Relaxed point defects in HfVB4 (P6/mmm)

Each is one defect in a periodic cell, named by the atoms that it adds and removes. Nearby atoms may have rearranged, and its site needn't be the most stable one. Unless it was free, the lattice is the bulk crystal's, which may come from another functional.

Y in place of one Hf atom (B64Hf15V16Y), relaxed in r2SCAN:
96
Lattice="1.5323 7.9619 -6.5003 1.5323 7.9619 6.5003 7.6613 -2.654 6.5003" pbc="T T T"
B 1.535 6.18 -4.715
B 3.079 7.071 -4.714
V 3.071 5.302 -3.239
V 1.535 7.963 -3.225
B 6.128 7.08 -1.754
B 3.067 12.383 -1.754
B 1.535 4.423 -1.749
B 1.536 6.194 -1.743
B 4.601 6.193 -1.749
B 3.067 7.078 -1.743
B 3.069 8.849 -1.743
B 4.6 9.733 -1.745
Y 0.003 0.001 0.001
Hf 1.538 2.66 0.001
Hf 4.599 2.655 0.001
Hf 3.069 5.307 0.001
Hf 6.126 5.309 0.001
Hf 1.535 7.963 0.001
Hf 4.601 7.963 0.001
Hf 3.067 10.619 0.001
B 1.536 6.194 1.745
B 3.067 7.078 1.745
B 3.069 8.849 1.745
B 6.133 8.849 1.75
B 4.6 9.733 1.747
B 1.548 0.894 1.786
B 4.6 0.887 1.752
B 3.071 1.773 1.759
B 6.13 1.771 1.752
B 3.068 3.54 1.752
B 6.128 3.538 1.759
B 1.535 4.423 1.751
B 4.599 4.423 1.752
B 7.651 4.417 1.786
B 4.601 6.193 1.751
B 7.652 6.201 1.786
B 6.128 7.08 1.756
B 9.196 7.092 1.786
B 7.662 9.732 1.75
B 4.601 11.502 1.75
B 3.067 12.383 1.756
B 6.131 12.385 1.75
V 6.128 0.008 3.241
V 3.071 5.302 3.241
V 1.535 7.963 3.227
V 4.609 7.964 3.242
V 3.072 10.625 3.242
V 6.132 10.617 3.247
V 3.077 0.002 3.26
V 7.659 2.648 3.26
V 1.54 2.663 3.26
V 4.599 2.655 3.255
V 6.122 5.309 3.26
V 7.66 7.97 3.261
B 7.664 0.89 4.746
B 1.535 6.18 4.716
B 4.603 6.192 4.746
B 3.079 7.071 4.716
B 3.08 8.855 4.716
B 4.603 9.735 4.743
B 7.66 11.5 4.743
B 9.183 12.379 4.716
B 4.601 0.887 4.752
B 6.13 1.77 4.752
B 3.069 3.54 4.752
B 6.131 3.54 4.755
B 4.598 4.424 4.752
B 7.662 4.424 4.757
B 7.664 6.195 4.757
B 6.13 7.079 4.752
B 9.195 7.079 4.757
B 6.132 8.849 4.751
B 9.196 8.849 4.752
B 7.663 9.733 4.751
B 4.601 11.501 4.751
B 6.132 12.385 4.751
Hf 6.13 0.005 6.501
Hf 4.599 2.655 6.501
Hf 7.664 2.653 6.501
Hf 3.069 5.306 6.501
Hf 6.13 5.31 6.501
Hf 4.605 7.964 6.501
Hf 7.663 7.966 6.501
Hf 9.193 10.613 6.501
B 6.131 3.54 8.248
B 7.662 4.424 8.245
B 7.664 6.195 8.246
B 9.195 7.079 8.246
B 7.664 0.89 8.256
B 4.603 6.192 8.256
B 6.131 7.079 8.251
B 9.196 8.849 8.251
V 7.659 2.648 9.742
V 6.123 5.309 9.742
B 7.652 6.201 11.217
B 9.196 7.093 11.217

Y in place of one V atom (B64Hf16V15Y, net moment 0.6 μB), relaxed in r2SCAN:
96
Lattice="1.5323 7.9619 -6.5003 1.5323 7.9619 6.5003 7.6613 -2.654 6.5003" pbc="T T T"
B 1.536 6.153 -4.831
B 3.102 7.058 -4.832
Y 1.535 7.964 -3.249
B 1.535 4.419 -1.736
B 1.536 6.153 -1.667
B 4.604 6.191 -1.735
B 3.102 7.057 -1.667
B 6.129 7.081 -1.747
B 3.105 8.87 -1.668
B 4.607 9.737 -1.732
B 3.068 12.383 -1.747
Hf 1.542 2.664 -0.025
Hf 3.072 5.3 0.023
Hf 6.121 5.307 -0.023
Hf 1.535 7.963 0.043
Hf 4.61 7.966 0.026
Hf 3.075 10.626 0.027
B 1.573 0.908 1.67
B 4.6 0.89 1.748
B 3.074 1.775 1.734
B 6.128 1.773 1.748
B 3.071 3.538 1.748
B 6.124 3.536 1.734
B 1.536 4.421 1.748
B 4.599 4.42 1.748
B 7.627 4.403 1.671
B 4.602 6.191 1.749
B 7.629 6.215 1.669
B 6.127 7.081 1.738
B 9.196 7.12 1.669
B 3.067 12.381 1.737
B 1.538 6.19 1.764
B 3.069 7.074 1.764
B 3.071 8.85 1.768
B 6.133 8.85 1.752
B 4.602 9.734 1.755
B 7.661 9.733 1.751
B 4.602 11.502 1.752
B 6.13 12.384 1.751
V 3.078 0.002 3.251
V 6.127 0.01 3.251
V 7.658 2.648 3.251
V 1.541 2.664 3.251
V 4.599 2.655 3.251
V 3.073 5.301 3.251
V 6.122 5.308 3.251
V 1.535 7.963 3.251
V 4.599 7.961 3.251
V 7.658 7.973 3.251
V 3.065 10.619 3.251
V 6.133 10.618 3.251
V 4.605 13.262 3.251
B 1.537 6.19 4.738
B 3.069 7.074 4.738
B 3.071 8.85 4.734
B 4.602 9.734 4.747
B 7.661 11.5 4.748
B 9.192 12.384 4.734
B 4.6 0.89 4.754
B 7.663 0.89 4.753
B 6.128 1.773 4.754
B 3.071 3.538 4.754
B 6.124 3.536 4.768
B 4.599 4.42 4.754
B 7.627 4.403 4.831
B 4.602 6.191 4.753
B 7.629 6.215 4.833
B 6.127 7.081 4.765
B 9.196 7.12 4.834
B 6.133 8.85 4.75
B 9.196 8.854 4.765
B 7.661 9.733 4.751
B 4.602 11.502 4.75
B 6.13 12.384 4.751
Hf 6.126 0.011 6.479
Hf 7.656 2.648 6.525
Hf 4.599 2.655 6.504
Hf 3.072 5.3 6.479
Hf 6.121 5.307 6.525
Hf 1.535 7.963 6.46
Hf 4.61 7.966 6.476
Hf 7.658 7.973 6.523
Hf 6.131 10.617 6.499
Hf 9.188 10.61 6.477
B 7.664 0.892 8.237
B 4.604 6.191 8.237
B 6.129 7.081 8.249
B 9.195 8.852 8.249
B 6.129 3.538 8.255
B 7.66 4.422 8.268
B 7.662 6.198 8.264
B 9.193 7.083 8.264
V 7.665 2.654 9.751
V 6.131 5.311 9.751
B 7.662 6.198 11.238
B 9.193 7.083 11.238

Y in place of one B atom (B63Hf16V16Y), relaxed in r2SCAN:
96
Lattice="1.5323 7.9619 -6.5003 1.5323 7.9619 6.5003 7.6613 -2.654 6.5003" pbc="T T T"
B 1.538 6.146 -4.802
B 3.09 7.03 -4.776
V 1.559 7.544 -3.176
B 4.595 6.187 -1.76
B 6.128 7.071 -1.759
B 3.06 8.857 -1.797
B 1.529 4.399 -1.735
B 1.541 6.134 -1.696
B 3.082 7.06 -1.726
B 4.628 9.728 -1.728
B 3.078 12.414 -1.728
Hf 6.085 5.282 -0.057
Hf 1.541 2.659 -0.013
Hf 4.602 2.657 0.005
Hf 3.07 5.31 0.005
Hf 1.536 7.964 -0.001
Hf 4.589 7.965 -0.011
Hf 3.075 10.622 -0.001
B 1.726 0.767 1.609
B 7.453 6.072 1.557
B 3.11 1.77 1.737
B 6.126 3.514 1.739
B 3.098 3.558 1.721
B 4.615 4.434 1.734
B 7.65 4.383 1.714
B 1.555 4.462 1.737
B 4.574 6.202 1.739
B 6.089 7.088 1.715
B 3.063 8.855 1.743
B 6.092 8.874 1.698
B 4.58 9.745 1.732
B 7.634 9.776 1.724
B 4.601 11.503 1.748
B 3.068 12.364 1.731
B 6.131 12.386 1.749
B 4.629 0.88 1.752
B 6.14 1.76 1.754
B 1.544 6.223 1.752
B 3.062 7.091 1.754
Y 9.164 7.06 2.499
V 3.083 -0.013 3.238
V 7.681 2.643 3.248
V 6.122 5.304 3.227
V 4.597 7.985 3.248
V 4.614 2.656 3.254
V 1.878 2.854 3.342
V 3.075 5.322 3.254
V 7.314 8.194 3.324
V 3.064 10.616 3.25
V 6.116 10.616 3.253
V 4.59 13.258 3.253
B 7.66 0.885 4.748
B 6.138 1.774 4.743
B 6.137 3.543 4.739
B 4.605 6.197 4.739
B 7.686 6.207 4.695
B 3.073 7.083 4.743
B 3.064 8.846 4.748
B 9.201 8.838 4.704
B 7.655 11.501 4.74
B 6.116 12.378 4.736
B 9.188 12.387 4.741
B 4.613 0.88 4.753
B 3.126 3.574 4.802
B 4.626 4.44 4.755
B 7.659 4.414 4.761
B 1.536 6.209 4.753
B 6.121 7.08 4.761
B 6.083 8.884 4.804
B 4.574 9.74 4.765
B 7.656 9.755 4.774
B 4.588 11.495 4.758
B 9.206 7.084 4.887
Hf 6.11 0.007 6.468
Hf 4.607 2.67 6.497
Hf 7.661 2.692 6.476
Hf 3.083 5.308 6.497
Hf 6.137 5.313 6.495
Hf 1.529 7.941 6.468
Hf 4.63 7.943 6.476
Hf 7.665 7.964 6.499
Hf 9.192 10.608 6.489
B 7.657 1.111 8.109
B 6.119 3.567 8.24
B 7.663 4.429 8.247
B 4.617 6.17 8.24
B 7.669 6.197 8.242
B 6.135 7.076 8.247
B 9.2 8.841 8.244
B 9.194 7.078 8.25
V 7.659 2.677 9.738
V 6.141 5.315 9.746
V 9.18 5.321 9.75
V 7.665 7.943 9.75
B 7.655 6.189 11.246
B 9.189 7.074 11.268

As in place of one Hf atom (AsB64Hf15V16, net moment 0.1 μB), relaxed in r2SCAN:
96
Lattice="1.5323 7.9619 -6.5003 1.5323 7.9619 6.5003 7.6613 -2.654 6.5003" pbc="T T T"
B 1.519 6.192 -4.719
B 3.054 7.063 -4.708
V 3.066 5.3 -3.236
B 6.13 7.074 -1.754
B 3.062 12.388 -1.753
B 1.533 4.42 -1.744
B 1.532 6.189 -1.739
B 4.603 6.19 -1.745
B 3.066 7.074 -1.74
B 3.066 8.847 -1.741
B 4.596 9.731 -1.744
Hf 1.541 2.665 0.001
Hf 4.603 2.658 0.001
Hf 3.069 5.304 0.001
Hf 6.157 5.306 0.001
Hf 7.67 7.94 0.001
Hf 4.603 7.957 0.001
Hf 3.063 10.624 0.001
Hf 6.125 10.613 0.001
Hf 4.582 13.288 0.001
B 4.6 0.887 1.75
B 6.132 1.775 1.749
B 3.068 3.54 1.749
B 1.533 4.42 1.746
B 4.603 4.423 1.749
B 1.532 6.189 1.741
B 4.603 6.19 1.747
B 3.066 7.074 1.742
B 3.066 8.847 1.742
B 6.131 8.842 1.747
B 4.596 9.731 1.745
B 7.659 9.725 1.746
B 4.594 11.504 1.747
B 6.122 12.386 1.746
B 1.536 0.887 1.804
B 3.071 1.773 1.753
B 6.132 3.541 1.758
B 7.662 4.424 1.774
B 7.654 6.182 1.781
B 6.13 7.074 1.756
B 9.176 7.075 1.792
B 3.062 12.388 1.755
V 3.066 5.3 3.238
V 6.127 10.615 3.248
V 3.07 -0.004 3.251
V 7.652 2.645 3.267
V 1.531 2.661 3.251
V 4.595 2.653 3.255
V 6.116 5.304 3.267
V 9.186 5.304 3.287
V 4.602 7.958 3.251
V 7.655 7.967 3.264
V 3.064 10.622 3.251
B 1.519 6.192 4.721
B 3.054 7.063 4.709
B 3.069 8.849 4.697
B 4.603 9.735 4.749
B 7.665 11.502 4.744
B 9.194 12.385 4.728
B 4.599 0.881 4.755
B 7.66 0.882 4.754
B 6.126 1.763 4.756
B 3.062 3.543 4.755
B 6.124 3.536 4.76
B 4.59 4.424 4.757
B 7.655 4.42 4.762
B 4.594 6.192 4.754
B 7.658 6.194 4.761
B 6.126 7.079 4.756
B 9.192 7.08 4.76
B 6.133 8.849 4.753
B 9.194 8.853 4.755
B 7.664 9.737 4.753
B 4.601 11.502 4.753
B 6.135 12.385 4.753
Hf 7.658 2.647 6.501
Hf 6.121 5.308 6.501
Hf 9.192 5.307 6.501
Hf 4.612 7.964 6.501
Hf 7.661 7.968 6.501
As 1.879 8.157 6.501
Hf 9.205 10.641 6.501
B 7.66 0.882 8.249
B 6.124 3.536 8.242
B 7.655 4.42 8.241
B 4.594 6.192 8.249
B 7.658 6.194 8.242
B 6.127 7.079 8.246
B 9.192 7.08 8.242
B 9.194 8.853 8.247
V 7.652 2.645 9.736
V 6.116 5.304 9.736
V 9.186 5.304 9.715
V 7.655 7.967 9.738
B 7.654 6.182 11.222
B 9.176 7.075 11.21

As in place of one V atom (AsB64Hf16V15, net moment 0.9 μB), relaxed in r2SCAN:
96
Lattice="1.5323 7.9619 -6.5003 1.5323 7.9619 6.5003 7.6613 -2.654 6.5003" pbc="T T T"
B 1.524 6.181 -4.775
B 3.077 7.056 -4.808
As 1.81 8.119 -3.249
B 1.532 4.427 -1.742
B 1.524 6.181 -1.723
B 4.598 6.191 -1.741
B 3.077 7.057 -1.69
B 6.127 7.078 -1.744
B 3.094 8.864 -1.665
B 4.605 9.736 -1.738
B 3.064 12.383 -1.744
Hf 1.535 2.662 -0.018
Hf 4.595 2.653 0.003
Hf 3.064 5.302 0.013
Hf 6.121 5.304 -0.011
Hf 4.605 7.961 0.02
Hf 3.068 10.624 0.02
B 1.562 0.902 1.668
B 4.6 0.887 1.745
B 3.072 1.774 1.74
B 6.126 1.772 1.747
B 3.069 3.54 1.745
B 6.133 3.541 1.742
B 1.532 4.421 1.746
B 4.598 4.42 1.747
B 7.652 4.418 1.738
B 4.599 6.19 1.747
B 7.647 6.191 1.725
B 6.132 7.075 1.744
B 9.182 7.098 1.693
B 6.129 8.847 1.75
B 7.659 9.732 1.748
B 4.597 11.5 1.75
B 3.064 12.389 1.744
B 6.128 12.383 1.748
B 1.533 6.188 1.76
B 3.065 7.072 1.761
B 3.067 8.848 1.765
B 4.598 9.732 1.753
V 3.092 -0.001 3.251
V 6.127 0.013 3.251
V 7.652 2.635 3.251
V 1.545 2.679 3.251
V 4.595 2.653 3.251
V 3.075 5.3 3.251
V 6.108 5.309 3.251
V 4.597 7.958 3.251
V 7.647 7.985 3.251
V 3.061 10.618 3.251
V 6.132 10.617 3.251
V 9.192 10.612 3.251
V 4.609 13.246 3.251
V 7.657 13.27 3.251
B 1.533 6.188 4.742
B 3.065 7.072 4.742
B 3.067 8.848 4.738
B 4.598 9.732 4.749
B 9.188 12.382 4.739
B 4.6 0.887 4.757
B 7.661 0.888 4.755
B 6.126 1.772 4.755
B 3.069 3.54 4.757
B 6.133 3.541 4.76
B 4.598 4.42 4.755
B 7.652 4.418 4.764
B 4.599 6.19 4.755
B 7.647 6.191 4.777
B 6.132 7.075 4.758
B 9.182 7.098 4.809
B 6.129 8.847 4.752
B 9.193 8.848 4.759
B 7.659 9.731 4.754
B 4.597 11.5 4.752
B 7.658 11.498 4.751
B 6.128 12.383 4.754
Hf 6.123 0.002 6.489
Hf 7.654 2.649 6.514
Hf 4.595 2.653 6.499
Hf 3.064 5.302 6.489
Hf 6.122 5.304 6.514
Hf 9.187 5.304 6.545
Hf 4.605 7.961 6.482
Hf 7.656 7.964 6.513
Hf 9.187 10.611 6.489
B 7.66 0.886 8.243
B 4.598 6.191 8.243
B 6.127 7.078 8.247
B 9.193 8.85 8.248
B 6.126 3.537 8.251
B 7.655 4.42 8.263
B 7.658 6.196 8.261
B 9.19 7.08 8.261
V 9.191 5.307 9.751
B 7.657 6.196 11.242
B 9.19 7.08 11.242
Hf 9.187 5.304 12.958

As in place of one B atom (AsB63Hf16V16, net moment 0.2 μB), relaxed in r2SCAN:
96
Lattice="1.5323 7.9619 -6.5003 1.5323 7.9619 6.5003 7.6613 -2.654 6.5003" pbc="T T T"
B 1.532 6.179 -4.767
B 3.082 7.039 -4.76
V 3.056 5.308 -3.248
V 1.527 7.834 -3.197
B 1.534 4.422 -1.75
B 4.595 6.189 -1.75
B 6.127 7.074 -1.75
B 1.533 6.18 -1.727
B 3.07 7.074 -1.737
B 3.065 8.847 -1.743
B 4.604 9.732 -1.733
B 3.069 12.391 -1.733
Hf 1.569 2.675 -0.054
Hf 3.067 5.313 -0.004
Hf 6.113 5.299 -0.021
Hf 1.533 7.965 0
Hf 4.589 7.964 -0.005
Hf 3.065 10.616 0.004
B 1.703 0.784 1.743
B 4.618 0.88 1.744
B 3.107 1.773 1.739
B 6.134 1.763 1.748
B 3.073 3.543 1.732
B 6.119 3.521 1.744
B 4.597 4.424 1.741
B 7.645 4.385 1.738
B 1.556 4.458 1.739
B 7.488 6.093 1.738
B 1.538 6.213 1.744
B 4.576 6.192 1.744
B 3.061 7.085 1.748
B 6.088 7.082 1.738
B 3.063 8.849 1.748
B 6.117 8.853 1.734
B 4.591 9.735 1.743
B 7.637 9.766 1.74
B 4.596 11.5 1.749
B 3.065 12.378 1.743
B 6.129 12.385 1.749
As 9.196 7.079 1.827
V 3.091 -0.011 3.261
V 1.649 2.722 3.305
V 4.59 2.655 3.256
V 7.673 2.655 3.253
V 3.062 5.301 3.256
V 6.107 5.295 3.261
V 4.603 7.972 3.253
V 7.548 8.021 3.303
V 3.068 10.618 3.252
V 6.125 10.608 3.253
B 4.597 0.887 4.749
B 7.66 0.886 4.744
B 6.129 1.774 4.744
B 1.534 6.191 4.749
B 3.069 7.074 4.744
B 3.065 8.845 4.744
B 4.597 9.734 4.75
B 4.602 11.503 4.743
B 6.129 12.385 4.745
B 3.079 3.547 4.78
B 6.124 3.537 4.752
B 4.599 4.425 4.76
B 7.655 4.42 4.765
B 4.593 6.189 4.752
B 7.659 6.191 4.76
B 6.123 7.074 4.765
B 9.195 7.078 4.758
B 9.195 8.847 4.758
B 6.118 8.854 4.774
B 7.661 9.737 4.763
B 7.657 11.501 4.75
B 9.19 12.385 4.75
Hf 6.092 0.021 6.448
Hf 1.532 7.92 6.448
Hf 4.595 2.659 6.499
Hf 7.66 2.67 6.484
Hf 3.068 5.303 6.499
Hf 6.13 5.309 6.499
Hf 4.61 7.953 6.484
Hf 7.665 7.96 6.5
Hf 6.134 10.615 6.496
Hf 9.192 10.608 6.495
B 7.659 1.083 8.243
B 6.121 3.556 8.245
B 7.661 4.43 8.244
B 4.608 6.177 8.245
B 7.664 6.194 8.244
B 6.135 7.074 8.244
B 9.194 7.078 8.247
B 9.195 8.844 8.248
V 7.665 2.682 9.761
V 6.135 5.311 9.751
V 9.185 5.31 9.754
V 7.658 7.954 9.754
B 7.658 6.191 11.249
B 9.193 7.077 11.241

Al in place of one Hf atom (AlB64Hf15V16), relaxed in r2SCAN:
96
Lattice="1.5323 7.9619 -6.5003 1.5323 7.9619 6.5003 7.6613 -2.654 6.5003" pbc="T T T"
B 1.535 6.217 -4.757
B 3.047 7.09 -4.757
V 3.067 5.31 -3.246
V 1.535 7.963 -3.221
B 1.534 4.418 -1.745
B 1.536 6.191 -1.744
B 4.605 6.192 -1.745
B 3.07 7.076 -1.744
B 6.139 7.074 -1.745
B 3.07 8.85 -1.744
B 4.6 9.733 -1.745
B 3.067 12.396 -1.745
Al 0.003 0.002 0.001
Hf 1.523 2.634 0.001
Hf 4.599 2.655 0.001
Hf 3.07 5.305 0.001
Hf 6.156 5.309 0.001
Hf 1.535 7.963 0.001
Hf 4.606 7.961 0.001
Hf 3.068 10.624 0.001
B 1.516 0.875 1.744
B 4.597 0.887 1.748
B 3.06 1.767 1.749
B 6.132 1.774 1.748
B 3.067 3.537 1.748
B 6.139 3.544 1.749
B 1.534 4.418 1.746
B 4.602 4.424 1.748
B 7.683 4.435 1.743
B 1.536 6.191 1.746
B 4.605 6.192 1.747
B 7.684 6.182 1.743
B 3.07 7.076 1.746
B 6.139 7.074 1.746
B 9.196 7.056 1.743
B 3.07 8.85 1.746
B 6.135 8.845 1.748
B 4.6 9.733 1.747
B 7.665 9.728 1.748
B 4.598 11.507 1.748
B 3.067 12.396 1.746
B 6.128 12.39 1.748
V 3.067 5.309 3.249
V 1.535 7.963 3.223
V 4.607 7.961 3.249
V 3.069 10.625 3.249
V 3.075 -0.001 3.254
V 7.663 2.647 3.253
V 1.536 2.663 3.254
V 4.599 2.655 3.251
V 6.124 5.313 3.253
V 7.664 7.963 3.254
V 6.132 10.617 3.251
B 4.603 0.883 4.754
B 7.664 0.877 4.756
B 6.133 1.766 4.754
B 3.066 3.545 4.754
B 6.131 3.54 4.755
B 4.596 4.428 4.754
B 7.661 4.423 4.756
B 1.535 6.217 4.759
B 4.592 6.199 4.756
B 7.661 6.196 4.756
B 3.047 7.09 4.759
B 6.126 7.081 4.756
B 9.195 7.082 4.756
B 3.049 8.837 4.758
B 6.129 8.849 4.754
B 9.197 8.854 4.756
B 4.592 9.729 4.754
B 7.664 9.736 4.754
B 4.599 11.499 4.754
B 7.671 11.506 4.753
B 6.134 12.385 4.754
B 9.215 12.397 4.759
Hf 6.145 -0.022 6.501
Hf 7.663 2.649 6.501
Hf 4.599 2.655 6.501
Hf 3.054 5.333 6.501
Hf 6.125 5.312 6.501
Hf 4.575 7.964 6.501
Hf 7.661 7.968 6.501
Hf 9.208 10.639 6.501
B 7.664 0.877 8.247
B 6.131 3.54 8.247
B 7.661 4.423 8.246
B 4.592 6.199 8.247
B 7.661 6.196 8.246
B 6.126 7.081 8.247
B 9.195 7.082 8.246
B 9.197 8.854 8.247
V 7.663 2.647 9.749
V 6.124 5.313 9.749
V 7.664 7.963 9.749
B 7.684 6.182 11.259
B 9.196 7.055 11.259

Al in place of one V atom (AlB64Hf16V15, net moment 0.9 μB), relaxed in r2SCAN:
96
Lattice="1.5323 7.9619 -6.5003 1.5323 7.9619 6.5003 7.6613 -2.654 6.5003" pbc="T T T"
B 1.535 6.197 -4.752
B 3.064 7.08 -4.752
Al 1.534 7.963 -3.249
B 1.535 4.431 -1.746
B 1.535 6.198 -1.746
B 4.594 6.197 -1.745
B 3.064 7.08 -1.746
B 6.129 7.08 -1.745
B 3.066 8.847 -1.747
B 4.594 9.729 -1.745
B 3.067 12.384 -1.745
Hf 1.537 2.658 -0.005
Hf 4.599 2.655 0.007
Hf 3.067 5.31 0.001
Hf 6.129 5.309 -0.005
Hf 1.535 7.963 0.031
Hf 4.602 7.964 0.007
Hf 3.069 10.619 0.007
B 1.533 0.885 1.749
B 4.599 0.889 1.747
B 3.062 1.768 1.747
B 6.129 1.772 1.747
B 3.07 3.539 1.747
B 6.137 3.543 1.747
B 1.534 4.422 1.747
B 4.599 4.422 1.747
B 7.665 4.426 1.749
B 4.602 6.193 1.746
B 7.667 6.192 1.748
B 6.136 7.076 1.747
B 9.196 7.075 1.748
B 6.132 8.848 1.749
B 4.601 9.733 1.749
B 7.664 9.732 1.748
B 4.599 11.503 1.749
B 3.067 12.392 1.747
B 6.131 12.387 1.748
B 1.537 6.19 1.756
B 3.069 7.075 1.756
B 3.07 8.85 1.758
V 3.075 0 3.251
V 6.126 0.012 3.251
V 7.661 2.647 3.251
V 1.538 2.663 3.251
V 4.599 2.655 3.251
V 3.074 5.299 3.251
V 6.123 5.311 3.251
V 1.535 7.963 3.251
V 4.597 7.963 3.251
V 7.661 7.969 3.251
V 3.065 10.615 3.251
V 6.133 10.618 3.251
V 4.603 13.266 3.251
B 1.537 6.19 4.747
B 3.069 7.075 4.747
B 3.07 8.85 4.744
B 9.193 12.385 4.744
B 4.599 0.889 4.755
B 7.665 0.889 4.756
B 6.129 1.772 4.755
B 3.07 3.539 4.755
B 6.137 3.543 4.755
B 4.599 4.422 4.756
B 7.666 4.426 4.753
B 4.602 6.193 4.756
B 7.667 6.192 4.754
B 6.137 7.075 4.755
B 9.196 7.075 4.755
B 6.132 8.848 4.753
B 9.197 8.842 4.755
B 4.601 9.733 4.753
B 7.664 9.732 4.754
B 4.599 11.503 4.753
B 7.663 11.501 4.753
B 6.131 12.387 4.754
Hf 6.132 0.001 6.501
Hf 4.599 2.655 6.495
Hf 7.662 2.653 6.507
Hf 3.067 5.31 6.501
Hf 6.129 5.309 6.507
Hf 1.535 7.963 6.471
Hf 4.602 7.964 6.495
Hf 7.664 7.963 6.502
Hf 9.194 10.615 6.495
B 7.664 0.88 8.248
B 6.131 3.539 8.25
B 4.595 6.197 8.247
B 6.129 7.08 8.247
B 9.197 8.851 8.247
B 7.661 4.423 8.259
B 7.662 6.198 8.256
B 9.194 7.082 8.256
V 7.665 2.657 9.751
V 6.134 5.31 9.751
B 7.662 6.198 11.247
B 9.194 7.082 11.247

Al in place of one B atom (AlB63Hf16V16, net moment 0.2 μB), relaxed in r2SCAN:
96
Lattice="1.5323 7.9619 -6.5003 1.5323 7.9619 6.5003 7.6613 -2.654 6.5003" pbc="T T T"
B 1.533 6.178 -4.76
B 3.087 7.039 -4.753
V 3.056 5.305 -3.249
V 1.526 7.823 -3.205
B 4.597 6.188 -1.751
B 3.07 8.845 -1.758
B 1.531 4.421 -1.749
B 1.534 6.183 -1.741
B 3.073 7.072 -1.744
B 6.13 7.07 -1.746
B 4.608 9.726 -1.74
B 3.065 12.398 -1.74
Hf 1.561 2.67 -0.021
Hf 3.063 5.315 -0.002
Hf 6.108 5.296 -0.015
Hf 4.588 7.963 -0.003
Hf 3.064 10.615 -0.012
B 1.697 0.789 1.742
B 4.625 0.877 1.746
B 3.109 1.766 1.747
B 6.137 1.757 1.748
B 3.072 3.543 1.739
B 6.117 3.515 1.748
B 4.595 4.422 1.744
B 7.639 4.384 1.747
B 1.552 4.463 1.747
B 7.498 6.098 1.74
B 1.54 6.221 1.746
B 4.57 6.194 1.748
B 3.058 7.09 1.748
B 6.084 7.078 1.747
B 3.062 8.852 1.746
B 6.117 8.855 1.741
B 4.588 9.736 1.743
B 7.64 9.77 1.747
B 4.595 11.5 1.747
B 3.064 12.375 1.743
B 6.128 12.384 1.75
Al 9.195 7.078 1.885
V 3.067 10.617 3.25
V 3.102 -0.018 3.256
V 4.593 2.649 3.254
V 1.659 2.727 3.296
V 7.672 2.651 3.253
V 3.059 5.307 3.254
V 6.099 5.29 3.255
V 4.6 7.973 3.253
V 7.538 8.026 3.295
V 6.122 10.61 3.252
B 6.132 1.771 4.747
B 6.123 3.536 4.748
B 4.591 6.189 4.748
B 7.657 6.19 4.742
B 3.068 7.078 4.747
B 9.195 7.078 4.685
B 9.195 8.852 4.742
B 4.596 11.5 4.75
B 7.657 11.503 4.749
B 6.125 12.383 4.748
B 4.604 0.882 4.754
B 7.661 0.886 4.752
B 3.076 3.545 4.765
B 4.596 4.423 4.757
B 7.651 4.419 4.757
B 1.533 6.201 4.754
B 6.12 7.07 4.757
B 3.065 8.846 4.752
B 6.122 8.852 4.76
B 4.594 9.731 4.752
B 7.661 9.741 4.756
B 9.188 12.39 4.754
Hf 6.101 0.016 6.478
Hf 4.595 2.66 6.501
Hf 7.66 2.676 6.485
Hf 3.068 5.303 6.501
Hf 6.131 5.309 6.495
Hf 9.194 5.316 6.485
Hf 1.532 7.929 6.478
Hf 4.615 7.95 6.485
Hf 7.669 7.958 6.485
Hf 6.134 10.611 6.498
Hf 9.191 10.608 6.497
B 7.661 1.075 8.242
B 6.12 3.562 8.248
B 7.662 4.433 8.244
B 4.612 6.173 8.248
B 7.667 6.196 8.242
B 6.138 7.072 8.244
B 9.195 7.078 8.243
B 9.197 8.842 8.247
V 7.664 2.695 9.756
V 6.14 5.314 9.751
V 9.183 5.314 9.751
V 7.661 7.95 9.751
B 7.66 6.192 11.258
B 9.194 7.077 11.257
